Trigonal FrK2Au3Bi2 from first principles

The starting structure is a guess, made by putting other elements into another crystal's structure, with its cell estimated from like compounds, by learned potentials and a fit to DFT's volumes.

Method
HSE06: hybrid DFT (VASP), gave the structure
r2SCAN: meta-GGA DFT (VASP), relaxed for itself
PET-MAD-S 1.6: machine-learned potential, relaxed for itself
TPSS: meta-GGA DFT (VASP), at the HSE06 geometry

Computing times, on virtual CPUs of a shared Intel Xeon server
Method | k-points | One run
HSE06 (VASP) | 2×2×2 | 6 min on 2 CPUs
r2SCAN (VASP) | 5×5×5 | 3.3 min on 2 CPUs
TPSS (VASP) | 5×5×5 | 4.8 min on 2 CPUs
DD-r2SCANH (VASP) | 3×3×3 | 2.9 min on 12 CPUs
PET-MAD-S 1.6 | n/a | under 1 s on 1 CPU
One run is the wall time to compute the 8-atom cell from scratch, at fixed geometry with those k-points, plus any analysis of its bands, orbitals and charges, which differs between methods. One run of DD-r2SCANH (VASP) leaves out the run for its permittivity. Semilocal runs correct the energies, forces and stresses of HSE06 (VASP) for a coarse k-mesh, and a single run's time leaves them out.

Spin-orbit coupling is left out of the properties listed below, though the crystal holds Bi. The HSE06 k-mesh is coarse, which can put its gap about 0.1 eV off.

Properties
Property | HSE06 | r2SCAN | PET-MAD-S 1.6 | TPSS
Band gap (eV) | 1.38 | 1.09 | n/a | 0.91
Formation energy (eV/atom) | −0.417 | −0.455 | −0.445 | n/a
Volume per atom (Å³) | 34.71 | 33.83 | 34.27 | n/a
Bulk modulus (GPa) | 17 | 19 | 19 | n/a
Harmonic-mean electron mass (m_e) | n/a | 0.235 | n/a | n/a
Harmonic-mean hole mass (m_e) | n/a | 0.31 | n/a | n/a
Shear modulus (GPa) | 9 | 10 | 10 | n/a

In HSE06 the gap is indirect; the valence edge is mainly Bi p and Au d. GAM in the program VASP disagrees on the volume per atom, giving 37.74 Å³.

Stability
At 0 K, PBEsol in the program VASP finds no imaginary vibration at the zone centre.

Structure
The crystal is trigonal (R-3m). Its primitive cell in POSCAR format:
FrK2Au3Bi2
1.0
3.2678 5.6599 0
-3.2678 5.6599 0
0 -3.7733 7.5066
K Au Bi Fr
2 3 2 1
Direct
0.4217 0.4217 0.265
0.5783 0.5783 0.735
0 0 0.5
0.5 0 0.5
0 0.5 0.5
0.2557 0.2557 0.7672
0.7443 0.7443 0.2328
0 0 0